Relaxed structures: P63/mcm Ti5Si3(0001) on Im-3m W(111)

1 cell of Ti5Si3(0001) on 3 of W(111), with [2-1-10] along [1-21]; the film is strained by +4.0% and +4.0% in the plane and −1.4% along its normal. The learned potential PET-MAD placed the film on the substrate, for up to three pairs of terminations. DFT then relaxed up to 6 Å on each side of the interface, with the rest of the substrate held and the rest of the film rigid, and the same atoms of each slab alone.

The interface (15 Si, 25 Ti and 39 W atoms), relaxed in r2SCAN+rVV10:
79
Lattice="0 7.7376 0 -6.7009 -3.8688 0 0 0 35.84" pbc="T T F"
W -4.463 -0.004 6.503
W -6.696 3.865 6.503
W -2.229 3.865 6.503
W -6.694 1.286 7.233
W -2.227 1.286 7.233
W -4.461 5.154 7.233
W -6.697 -1.295 8.02
W -4.463 2.573 8.02
W -2.229 6.442 8.02
W -4.463 -0.002 8.99
W -6.697 3.867 8.99
W -2.23 3.867 8.99
W -6.698 1.288 9.906
W -2.231 1.288 9.906
W -4.464 5.157 9.906
W -6.699 -1.29 10.816
W -4.465 2.579 10.816
W -2.232 6.447 10.816
W -4.467 0 11.739
W 0 0 11.739
W -2.234 3.869 11.739
W -4.467 -2.579 12.66
W -2.234 1.29 12.66
W 0 5.158 12.668
W -4.47 2.579 13.557
W -0.001 2.582 13.557
W -2.232 6.448 13.556
W -4.468 0.001 14.463
W 0 0 14.462
W -2.234 3.869 14.462
W -4.468 -2.578 15.365
W -2.235 1.291 15.365
W -0.001 5.16 15.423
W -4.479 2.574 16.306
W -0.001 2.593 16.306
W -2.223 6.443 16.307
W -4.492 0.015 17.125
W -2.214 3.883 17.126
W -0.002 7.714 17.127
Ti -4.471 -2.577 18.123
Ti -2.237 1.293 18.123
Ti -4.903 2.336 19.232
Ti -0.006 3.08 19.232
Ti -1.813 6.206 19.234
Si -4.094 -0.214 19.575
Si -0.006 0.445 19.575
Si -2.621 3.653 19.575
Ti -4.473 -2.574 20.731
Ti -2.24 1.293 20.731
Si -2.628 -1.06 21.921
Si -0.006 2.135 21.921
Si -4.085 2.809 21.921
Ti -5.033 0.328 21.968
Ti -1.679 4.198 21.97
Ti -0.006 7.095 21.97
Ti -4.473 -2.574 23.208
Ti -2.24 1.294 23.208
Si -4.091 -0.215 24.46
Si -0.006 0.447 24.46
Ti -5.021 2.275 24.461
Ti -0.002 3.214 24.46
Si -2.623 3.652 24.46
Ti -1.697 6.133 24.462
Ti -4.472 -2.572 25.732
Ti -2.24 1.294 25.733
Ti -5.054 0.341 26.926
Ti -1.66 4.209 26.926
Ti -0.004 7.076 26.927
Si -2.652 -1.045 26.974
Si -0.007 2.107 26.971
Si -4.059 2.824 26.97
Ti -4.473 -2.572 28.404
Ti -2.237 1.296 28.405
Ti -5.093 2.231 29.29
Ti -0.005 3.306 29.286
Ti -1.61 6.091 29.288
Si -4.122 -0.195 29.386
Si -0.005 0.41 29.391
Si -2.589 3.672 29.389

The strained slab of P63/mcm Ti5Si3(0001) alone (15 Si and 25 Ti atoms), relaxed in r2SCAN+rVV10:
40
Lattice="0 7.7376 0 -6.7009 -3.8688 0 0 0 25.6" pbc="T T F"
Ti -4.471 -2.575 7.213
Ti -2.237 1.294 7.213
Si -4.125 -0.195 8.267
Si -0.003 0.407 8.269
Si -2.586 3.672 8.269
Ti -4.899 2.336 8.571
Ti -0.003 3.079 8.572
Ti -1.811 6.206 8.572
Ti -4.47 -2.574 9.623
Ti -2.238 1.293 9.623
Ti -5.001 0.31 10.872
Ti -1.708 4.18 10.874
Ti -0.005 7.13 10.874
Si -2.623 -1.063 10.981
Si -0.004 2.137 10.979
Si -4.085 2.807 10.979
Ti -4.472 -2.575 12.17
Ti -2.238 1.295 12.17
Si -4.09 -0.216 13.441
Si -0.005 0.447 13.441
Ti -5.019 2.274 13.442
Ti 0 3.213 13.442
Si -2.621 3.651 13.441
Ti -1.696 6.133 13.443
Ti -4.471 -2.572 14.713
Ti -2.239 1.293 14.715
Ti -5.053 0.34 15.907
Ti -1.659 4.208 15.907
Ti -0.003 7.075 15.909
Si -2.651 -1.046 15.955
Si -0.006 2.107 15.952
Si -4.058 2.823 15.951
Ti -4.471 -2.573 17.385
Ti -2.235 1.295 17.386
Ti -5.092 2.23 18.271
Ti -0.003 3.305 18.267
Ti -1.609 6.09 18.269
Si -4.12 -0.195 18.368
Si -0.003 0.409 18.372
Si -2.587 3.671 18.37

The interface (15 Si, 25 Ti and 39 W atoms), relaxed in r2SCAN+rVV10:
79
Lattice="0 7.7376 0 -6.7009 -3.8688 0 0 0 38.4" pbc="T T F"
W -4.463 -0.004 7.56
W -6.696 3.865 7.56
W -2.229 3.865 7.56
W -6.694 1.286 8.29
W -2.227 1.286 8.29
W -4.461 5.154 8.29
W -6.697 -1.295 9.077
W -4.463 2.573 9.077
W -2.229 6.442 9.077
W -4.463 -0.002 10.047
W -6.697 3.867 10.047
W -2.23 3.867 10.047
W -6.698 1.288 10.963
W -2.231 1.288 10.963
W -4.464 5.157 10.963
W -6.699 -1.29 11.873
W -4.465 2.579 11.873
W -2.232 6.447 11.873
W -4.467 0 12.796
W 0 0 12.796
W -2.234 3.869 12.796
W -4.468 -2.578 13.723
W -2.235 1.291 13.723
W 0 5.159 13.723
W -2.233 -1.29 14.601
W -4.468 2.582 14.6
W -0.003 2.579 14.6
W -4.467 0 15.52
W -0.001 0.001 15.533
W -2.234 3.87 15.533
W -4.468 -2.575 16.441
W -6.7 1.29 16.44
W -2.237 1.289 16.441
W -6.688 -1.279 17.297
W -2.25 -1.28 17.298
W -4.469 2.564 17.297
W -4.471 0.003 18.279
W -0.002 0.002 18.282
W -2.235 3.871 18.282
Ti -4.471 -2.398 19.374
Ti -6.55 1.204 19.379
Ti -2.392 1.204 19.374
Si -0.206 2.466 19.761
Si -4.471 2.816 19.761
Si -2.035 6.335 19.762
Ti -0.004 0.004 20.869
Ti -2.238 3.873 20.869
Si -1.852 1.517 22.143
Si -4.472 4.718 22.143
Si -0.389 5.385 22.143
Ti -6.177 -0.979 22.18
Ti -2.766 -0.981 22.182
Ti -4.472 1.973 22.181
Ti -0.006 0.005 23.408
Ti -2.239 3.874 23.408
Ti -4.468 -1.944 24.673
Ti -6.163 0.975 24.674
Ti -2.786 0.985 24.673
Si -0.388 2.362 24.672
Si -4.473 3.027 24.672
Si -1.856 6.233 24.672
Ti -0.006 0.004 25.941
Ti -2.239 3.876 25.938
Si -1.852 1.518 27.143
Si -4.473 4.718 27.143
Si -0.389 5.385 27.144
Ti -6.155 -0.967 27.193
Ti -2.787 -0.969 27.191
Ti -4.471 1.952 27.193
Ti -0.005 0.005 28.487
Ti -2.237 3.877 28.486
Ti -4.468 -1.944 29.525
Ti -6.165 0.987 29.526
Ti -2.776 0.987 29.526
Si -0.385 2.365 29.771
Si -4.471 3.033 29.771
Si -1.852 6.234 29.77
Ti -0.007 0.01 30.884
Ti -2.236 3.878 30.885

The strained slab of P63/mcm Ti5Si3(0001) alone (15 Si and 25 Ti atoms), relaxed in r2SCAN+rVV10:
40
Lattice="0 7.7376 0 -6.7009 -3.8688 0 0 0 25.6" pbc="T T F"
Si -0.336 2.401 7.154
Si -4.477 2.966 7.154
Si -1.918 6.271 7.154
Ti -4.477 -2 7.291
Ti -6.217 1.015 7.291
Ti -2.736 1.017 7.291
Ti -0.01 0.01 8.202
Ti -2.242 3.88 8.202
Si -1.816 1.547 9.649
Si -4.477 4.676 9.649
Si -0.435 5.415 9.648
Ti -6.142 -0.951 9.655
Ti -2.811 -0.951 9.656
Ti -4.476 1.934 9.655
Ti -0.009 0.009 10.882
Ti -2.242 3.88 10.882
Ti -4.472 -1.939 12.159
Ti -6.167 0.98 12.16
Ti -2.79 0.991 12.159
Si -0.392 2.367 12.158
Si -4.477 3.032 12.158
Si -1.86 6.238 12.158
Ti -0.01 0.009 13.427
Ti -2.243 3.881 13.425
Si -1.856 1.523 14.629
Si -4.477 4.723 14.63
Si -0.393 5.39 14.63
Ti -6.159 -0.962 14.679
Ti -2.791 -0.964 14.677
Ti -4.475 1.957 14.679
Ti -0.009 0.01 15.973
Ti -2.241 3.882 15.973
Ti -4.472 -1.939 17.011
Ti -6.168 0.992 17.012
Ti -2.78 0.992 17.012
Si -0.389 2.37 17.257
Si -4.475 3.038 17.257
Si -1.856 6.239 17.256
Ti -0.011 0.015 18.371
Ti -2.24 3.884 18.371

The interface (15 Si, 25 Ti and 39 W atoms), relaxed in r2SCAN+rVV10:
79
Lattice="0 7.7376 0 -6.7009 -3.8688 0 0 0 38.4" pbc="T T F"
W -4.463 -0.004 7.24
W -6.696 3.865 7.24
W -2.229 3.865 7.24
W -6.694 1.286 7.97
W -2.227 1.286 7.97
W -4.461 5.154 7.97
W -6.697 -1.295 8.757
W -4.463 2.573 8.757
W -2.229 6.442 8.757
W -4.463 -0.002 9.727
W -6.697 3.867 9.727
W -2.23 3.867 9.727
W -6.698 1.288 10.643
W -2.231 1.288 10.643
W -4.464 5.157 10.643
W -6.699 -1.29 11.553
W -4.465 2.579 11.553
W -2.232 6.447 11.553
W -4.467 0 12.476
W 0 0 12.476
W -2.234 3.869 12.476
W -4.467 -2.58 13.406
W -2.233 1.29 13.396
W 0 5.159 13.39
W -6.697 -1.291 14.293
W -2.238 -1.292 14.292
W -4.468 2.585 14.293
W -4.461 0 15.2
W -0.002 0.004 15.2
W -2.236 3.864 15.2
W -2.234 1.291 16.099
W 0 5.159 16.083
W -4.467 -2.579 16.174
W -6.68 -1.29 17.021
W -4.476 2.597 17.021
W -2.245 6.429 17.019
W -4.387 0.033 17.851
W -0.071 0.056 17.852
W -2.249 3.785 17.853
Ti -0.003 5.16 18.797
Ti -6.27 -1.543 19.872
Ti -2.678 -1.535 19.867
Ti -4.467 3.088 19.867
Si -4.557 0.43 20.267
Si -1.827 3.734 20.269
Si -0.331 7.453 20.269
Ti -2.238 1.293 21.047
Ti -0.004 5.161 21.4
Si -1.85 -1.014 22.487
Si -4.432 2.11 22.488
Si -0.434 2.783 22.488
Ti -4.487 -0.67 22.593
Ti -6.115 4.197 22.594
Ti -2.814 4.221 22.593
Ti -2.239 1.293 23.76
Ti -0.006 5.162 23.817
Ti -6.164 -1.606 25.058
Ti -2.786 -1.595 25.057
Si -0.388 -0.219 25.056
Si -4.473 0.446 25.056
Ti -4.468 3.213 25.056
Si -1.857 3.652 25.055
Ti -2.239 1.295 26.312
Ti -0.006 5.161 26.329
Si -1.857 -1.031 27.541
Si -4.443 2.126 27.543
Si -0.416 2.785 27.544
Ti -6.149 -3.55 27.567
Ti -4.478 -0.636 27.566
Ti -2.79 4.198 27.564
Ti -0.004 5.163 28.822
Ti -2.24 1.295 29.006
Ti -6.124 -1.598 29.889
Ti -4.489 3.255 29.886
Ti -2.8 6.109 29.89
Si -4.508 0.447 30.101
Si -1.836 3.685 30.095
Si -0.368 7.491 30.101
Ti -0.008 5.167 31.217

The strained slab of P63/mcm Ti5Si3(0001) alone (15 Si and 25 Ti atoms), relaxed in r2SCAN+rVV10:
40
Lattice="0 7.7376 0 -6.7009 -3.8688 0 0 0 25.6" pbc="T T F"
Ti -0.006 5.158 6.618
Si -4.501 0.404 7.703
Si -1.879 3.691 7.7
Si -0.344 7.513 7.699
Ti -6.218 -1.55 7.948
Ti -4.495 3.135 7.947
Ti -2.712 6.153 7.948
Ti -2.24 1.29 8.837
Ti -0.008 5.158 9.019
Ti -6.164 -3.556 10.251
Si -1.845 -1.036 10.32
Ti -4.476 -0.628 10.253
Si -4.453 2.109 10.319
Si -0.424 2.795 10.32
Ti -2.784 4.183 10.252
Ti -2.242 1.29 11.529
Ti -0.008 5.158 11.526
Ti -6.166 -1.609 12.8
Ti -2.789 -1.599 12.8
Si -0.391 -0.222 12.799
Si -4.475 0.442 12.799
Ti -4.471 3.209 12.799
Si -1.859 3.649 12.799
Ti -2.242 1.291 14.055
Ti -0.009 5.157 14.072
Si -1.86 -1.035 15.284
Ti -4.48 -0.639 15.309
Si -4.446 2.123 15.286
Si -0.419 2.781 15.287
Ti -6.151 4.184 15.309
Ti -2.792 4.194 15.307
Ti -0.006 5.16 16.565
Ti -2.242 1.292 16.749
Ti -6.126 -1.602 17.632
Ti -4.492 3.251 17.628
Ti -2.802 6.105 17.633
Si -4.511 0.443 17.844
Si -1.839 3.682 17.838
Si -0.371 7.488 17.844
Ti -0.011 5.163 18.96
